Relaxed surfaces of CrMo2B2 (P4/mbm)

Miller indices refer to the conventional cell with roughly a = 5.8 Å, c = 3.1 Å. A slab's termination, or an adsorbate's site, needn't be the most stable one. Unless it was free, the lattice is the bulk crystal's, which may come from another functional.

A (201) slab (20 B, 10 Cr and 20 Mo atoms), relaxed in PBEsol:
50
Lattice="5.7815 0 0 0 8.4702 0 0 0 24.0007" pbc="T T F"
B 3.594 2.662 7.37
B 5.078 6.898 7.37
Mo 3.961 0.404 7.629
Mo 4.711 4.64 7.629
Cr 5.746 2.297 7.856
Cr 2.926 6.532 7.856
B 2.183 1.812 7.96
B 0.708 6.047 7.96
Mo 1.909 4.092 8.117
Mo 0.981 8.327 8.117
B 5.129 0.719 9.45
B 3.543 4.954 9.45
Mo 3.913 2.656 9.637
Mo 4.759 6.891 9.637
Cr 2.903 0.283 9.835
Cr 5.769 4.518 9.835
Mo 1.028 2.101 10.171
Mo 1.863 6.336 10.171
B 2.216 4.059 10.356
B 0.675 8.294 10.356
B 5.129 2.998 11.522
B 3.544 7.233 11.522
Mo 4.759 0.706 11.706
Mo 3.913 4.941 11.706
Cr 2.891 2.551 12
Cr 0 6.786 12
Mo 1.869 0.16 12.294
Mo 1.022 4.396 12.294
B 0.653 2.103 12.479
B 2.238 6.339 12.479
B 3.565 1.043 13.645
B 5.107 5.278 13.645
Mo 4.754 3.001 13.83
Mo 3.919 7.236 13.83
Cr 0.013 0.583 14.165
Cr 2.878 4.818 14.165
Mo 1.869 2.446 14.364
Mo 1.022 6.681 14.364
B 2.238 0.148 14.551
B 0.653 4.383 14.551
Mo 3.872 1.01 15.884
Mo 4.8 5.245 15.884
B 3.598 3.29 16.041
B 5.074 7.525 16.041
Cr 0.035 2.805 16.144
Cr 2.856 7.04 16.144
Mo 1.07 0.462 16.372
Mo 1.82 4.697 16.372
B 2.187 2.439 16.631
B 0.704 6.674 16.631

A (211) slab (24 B, 12 Cr and 24 Mo atoms), relaxed in PBEsol with the first 22 atoms held:
60
Lattice="6.5578 0 0 -2.9216 7.9504 0 0 0 25.8448" pbc="T T F"
Mo 2.004 5.709 10.618
Cr 3.636 3.746 11.259
Mo 5.269 1.783 11.9
B 2.761 7.454 11.942
B 0.212 5.38 12.023
Mo -2.005 6.032 12.189
Cr 1.088 0.707 12.251
Mo 1.259 3.334 12.312
B -0.958 3.985 12.479
B 3.051 1.912 12.559
Mo 0.543 7.582 12.602
Cr 2.175 5.619 13.243
B 4.221 1.376 13.926
Mo 3.808 3.656 13.884
B -1.249 7.253 14.007
Cr -0.373 2.58 14.235
Mo 3.092 7.905 14.174
Mo -0.201 5.207 14.296
B 1.59 3.785 14.544
B 4.139 5.858 14.463
Mo 2.004 1.505 14.586
Cr 0.715 7.492 15.227
Cr 6.506 0.012 7.527
B -0.823 3.724 8.012
B 3.156 1.599 8.127
Mo -1.282 5.959 8.111
B 2.043 0.261 8.268
Mo 0.967 2.303 8.339
Cr 1.066 4.909 8.346
B 3.031 6.021 8.406
Mo 1.308 7.516 8.452
Mo 3.468 3.785 8.673
Cr 5.093 1.889 9.105
Mo -2.734 7.848 9.879
B 4.202 5.554 9.981
B 1.687 3.497 10.075
Mo -0.525 4.144 10.239
Cr -0.388 6.795 10.226
Mo 2.73 1.43 10.377
B 0.508 2.095 10.497
B 4.529 0.041 10.587
Mo 2.342 5.539 15.842
B 2.736 3.246 15.893
B 0.21 1.193 15.983
Mo 4.549 1.862 16.1
Mo -1.675 7.093 16.238
Cr 4.699 4.465 16.312
B 2.674 7.751 16.4
B 0.153 5.677 16.518
Mo 0.53 3.38 16.669
Cr 2.178 1.397 17.319
Mo 0.894 7.47 17.801
B 1.313 5.242 17.919
B 5.201 3.037 18.046
Mo 3.034 3.699 18.004
Mo -0.259 0.961 18.13
Cr 3.338 6.311 18.135
B 4.119 1.707 18.345
Mo -0.944 5.322 18.385
B -1.358 7.545 18.467

A (100) slab (12 B, 6 Cr and 12 Mo atoms), relaxed in PBEsol with the first 14 atoms held:
30
Lattice="3.0951 0 0 0 5.7815 0 0 0 31.2606" pbc="T T F"
Mo 1.548 3.914 12.048
B 0 2.227 12.408
Cr 0 0 13.071
B 0 3.555 13.735
Mo 1.548 1.868 14.095
Mo 1.548 4.758 14.939
B 0 0.664 15.298
Cr 0 2.891 15.962
B 0 5.118 16.626
Mo 1.548 1.023 16.985
Mo 1.548 3.914 17.83
B 0 2.227 18.189
Cr 0 0 18.853
B 0 3.555 19.517
Cr 0 0.035 7.453
B 0 3.555 8.06
Mo 1.548 1.87 8.331
Mo 1.548 4.777 9.092
B 0 0.706 9.528
Cr 0 2.91 10.183
B 0 5.121 10.848
Mo 1.548 1.015 11.201
Mo 1.548 1.843 19.878
Mo 1.548 4.77 20.703
B 0 0.669 21.139
Cr 0 2.919 21.714
B 0 5.115 22.434
Mo 1.548 1.009 22.818
Mo 1.548 3.825 23.494
B 0 2.312 23.788

A (110) slab (12 B, 6 Cr and 12 Mo atoms), relaxed in PBEsol with the first 10 atoms held:
30
Lattice="3.0951 0 0 0 8.1763 0 0 0 26.3362" pbc="T T F"
Mo 1.548 2.044 11.378
Cr 0 0 11.975
Cr 0 4.088 11.975
Mo 1.548 6.132 12.572
B 0 2.044 13.081
Mo 1.548 0.597 14.019
Mo 1.548 3.491 14.019
B 0 5.193 14.019
B 0 7.071 14.019
B 0 2.044 14.958
Mo 1.548 6.132 7.444
Cr 0 4.174 7.917
Cr 0 8.09 7.917
Mo 1.548 2.044 8.517
B 0 6.132 9.029
B 0 1.117 9.9
B 0 2.971 9.9
Mo 1.548 4.677 9.939
Mo 1.548 7.587 9.939
B 0 6.132 10.882
Mo 1.548 6.132 15.467
Cr 0 0.009 16.066
Cr 0 4.079 16.066
Mo 1.548 2.044 16.688
B 0 6.132 17.111
B 0 1.129 18.03
B 0 2.959 18.03
Mo 1.548 4.696 18.11
Mo 1.548 7.568 18.11
B 0 6.132 18.839

A (221) slab (24 B, 12 Cr and 24 Mo atoms), relaxed in PBEsol with the first 24 atoms held:
60
Lattice="8.1763 0 0 4.0881 7.4183 0 0 0 24.3852" pbc="T T F"
Mo 2.044 1.95 10.273
B 6.132 3.522 10.701
Mo 4.685 5.33 10.771
Mo 7.579 5.33 10.771
B 6.132 7.139 10.84
Mo 6.132 1.292 11.269
Cr 4.088 2.913 11.624
Cr 8.176 2.913 11.624
B 9.282 6.622 11.624
B 11.159 6.622 11.624
Mo 10.22 4.533 11.978
B 6.132 6.104 12.407
Mo 0.597 0.495 12.476
Mo 3.491 0.495 12.476
B 2.044 2.303 12.546
Mo 6.132 3.875 12.975
B 5.193 1.786 13.329
B 7.071 1.786 13.329
Cr 4.088 5.495 13.329
Cr 8.176 5.495 13.329
Mo 10.22 7.116 13.684
B 2.044 1.269 14.113
Mo 3.491 3.077 14.182
Mo 8.773 3.077 14.182
B 10.22 5.774 7.346
B 6.132 1.807 7.545
Mo 4.716 0.161 7.554
Mo 7.548 0.161 7.554
Mo 2.044 3.588 7.993
B 1.167 1.42 8.169
B 2.921 1.42 8.169
Cr 4.044 5.222 8.272
Cr 8.22 5.222 8.272
Mo 6.132 6.772 8.636
Mo 4.668 2.767 8.967
Mo 7.596 2.767 8.967
B 6.132 4.555 8.968
B 6.132 0.936 9.081
Mo 10.22 6.109 9.611
Cr 4.08 0.356 9.89
Cr 8.184 0.356 9.89
B 2.985 4.031 9.946
B 9.28 4.031 9.946
B 10.22 4.891 14.249
Mo 6.132 6.478 14.595
B 5.194 4.381 14.99
B 7.071 4.381 14.99
Cr 4.116 0.675 15.214
Cr 8.149 0.675 15.214
Mo 6.132 2.265 15.353
Mo 3.506 5.675 15.849
Mo 8.758 5.675 15.849
B 6.132 0.047 15.934
B 10.22 3.918 16.027
Mo 2.044 1.65 16.24
Cr 4.094 3.235 16.572
Cr 8.17 3.235 16.572
B 5.268 6.97 16.681
B 6.997 6.97 16.681
Mo 6.132 4.917 16.894

A (301) slab (28 B, 14 Cr and 28 Mo atoms), relaxed in PBEsol with the first 25 atoms held:
70
Lattice="5.7815 0 0 0 10.9381 0 0 0 25.9811" pbc="T T F"
B 2.227 4.904 11.125
Mo 1.023 2.954 11.329
Cr 2.891 1.099 11.38
Mo 4.758 10.183 11.43
B 3.555 8.233 11.634
B 0.664 0.749 11.943
Mo 1.868 9.737 12.147
Mo 3.914 6.028 12.248
Cr 0 7.882 12.198
B 5.118 4.078 12.452
B 2.227 7.531 12.761
Cr 2.891 3.727 13.016
Mo 1.023 5.581 12.965
Mo 4.758 1.872 13.066
B 3.555 10.861 13.27
B 0.664 3.376 13.579
Mo 1.868 1.426 13.783
Cr 0 10.51 13.834
Mo 3.914 8.655 13.884
B 5.118 6.705 14.088
B 2.227 10.159 14.397
Mo 1.023 8.209 14.601
Mo 4.758 4.5 14.702
Cr 2.891 6.354 14.652
B 3.555 2.55 14.906
Mo 3.952 9.086 7.53
Cr 0.036 10.896 7.492
B 5.073 7.105 7.618
B 2.246 10.493 7.9
Mo 0.969 8.642 8.123
Cr 2.929 6.874 8.173
Mo 4.712 4.949 8.315
B 3.586 2.968 8.432
B 0.71 6.383 8.358
Mo 1.906 4.509 8.913
Mo 3.924 0.799 8.993
Cr 5.737 2.684 8.97
B 2.186 2.281 9.233
B 5.123 9.755 9.24
Mo 1.034 0.354 9.641
Cr 2.913 9.385 9.721
Mo 4.773 7.524 9.865
B 3.54 5.6 10.041
B 0.677 9.045 10.315
Cr 5.774 5.24 10.506
Mo 1.867 7.097 10.496
Mo 3.917 3.372 10.662
B 5.118 1.445 10.826
B 0.676 6.008 15.197
Mo 1.87 4.075 15.364
Mo 3.926 0.354 15.537
Cr 0.014 2.207 15.513
B 5.109 9.324 15.738
B 2.243 1.843 15.988
Mo 0.99 10.856 16.155
Cr 2.846 9.042 16.264
Mo 4.774 7.098 16.406
B 3.61 5.173 16.848
B 0.635 8.614 16.816
Cr 0.043 4.767 17.021
Mo 1.894 6.657 16.994
Mo 3.869 2.942 17.119
B 2.177 4.482 17.596
B 5.05 1.035 17.675
Mo 1.056 2.482 17.698
Cr 2.85 0.511 17.859
Mo 4.795 9.708 17.91
B 3.478 7.899 18.038
B 0.694 0.333 18.406
Mo 1.899 9.338 18.452

A (111) slab (40 B, 20 Cr and 40 Mo atoms), relaxed in PBEsol:
100
Lattice="6.5578 0 0 -2.9216 12.7861 0 0 0 26.9183" pbc="T T F"
B -0.888 7.459 7.455
B 0.182 8.8 7.456
Mo -0.572 3.06 7.822
Mo -1.932 9.391 7.798
B 4.231 4.445 7.916
B 2.802 10.849 7.91
Cr -0.403 5.481 8.474
Mo 3.861 6.682 8.527
Cr 2.189 8.761 8.478
Mo 0.538 10.737 8.519
Mo 5.279 0.213 8.6
Cr 3.678 2.359 8.568
Mo 2.046 4.392 8.606
Cr -1.87 11.898 8.574
B 3.042 0.186 8.95
B 1.617 6.555 9.067
Mo 1.32 1.56 9.388
Mo -0.136 7.954 9.481
B 5.646 2.152 9.767
B 0.246 3.621 9.766
B 4.162 8.553 9.791
B -1.228 10.008 9.792
Mo 3.113 10.574 10.147
Mo 4.59 4.196 10.15
B 2.764 5.648 10.307
B 1.301 12.027 10.302
Cr 6.192 0.298 10.948
Cr 2.173 3.491 10.95
Mo 3.815 1.427 10.967
Mo 0.537 5.56 10.977
Cr 4.705 6.681 10.973
Mo 2.344 7.824 10.982
Cr 0.717 9.91 10.972
Mo -0.914 11.947 10.971
B 1.597 1.345 11.636
B 0.142 7.726 11.693
Mo -0.193 2.765 11.877
Mo -1.655 9.164 11.884
B 4.135 3.328 12.224
B 5.314 4.805 12.231
B 2.683 9.731 12.23
B 3.862 11.211 12.224
Mo 3.082 5.369 12.578
Mo 1.641 11.779 12.573
B 2.76 0.417 12.776
B 1.3 6.8 12.786
Mo 0.549 0.336 13.457
Cr 4.724 1.462 13.459
Mo 2.341 2.588 13.461
Cr 0.706 4.653 13.467
Mo -0.931 6.713 13.462
Cr 3.263 7.855 13.459
Mo 0.899 8.997 13.457
Cr -0.738 11.058 13.451
B 0.13 2.507 14.142
B -1.331 8.911 14.133
Mo 4.885 3.931 14.345
Mo 3.444 10.341 14.34
B 2.664 4.499 14.694
B 3.844 5.98 14.688
B 1.212 10.906 14.687
B 2.392 12.383 14.694
Mo 3.083 0.159 15.041
Mo 1.624 6.547 15.034
B -0.174 7.984 15.225
B 1.293 1.579 15.283
Mo 0.883 3.764 15.947
Cr -0.748 5.801 15.946
Mo 4.182 7.886 15.936
Cr 1.822 9.029 15.945
Mo -0.568 10.15 15.942
Mo 5.633 1.497 15.951
Cr 3.256 2.626 15.97
Cr -2.205 12.219 15.968
B 5.225 3.684 16.616
B 3.762 10.063 16.611
Mo 3.413 5.136 16.771
Mo 1.937 11.514 16.768
B 1.196 5.702 17.126
B 2.364 7.157 17.127
B 3.802 0.772 17.152
B -0.277 12.09 17.152
Mo 0.104 7.757 17.437
Mo 1.57 1.364 17.53
B -1.648 9.156 17.852
B -0.151 2.738 17.968
Mo 4.169 2.711 18.318
Cr 1.838 3.812 18.345
Mo -2.078 11.319 18.312
Cr 5.77 0.566 18.35
Mo -0.57 4.973 18.4
Cr 4.337 6.949 18.44
Mo 2.666 9.028 18.392
Cr 0.371 10.229 18.444
B 3.725 4.862 19.008
B 2.296 11.266 19.002
Mo 1.901 6.319 19.12
Mo 0.541 12.65 19.096
B -0.214 6.911 19.462
B 0.857 8.252 19.463
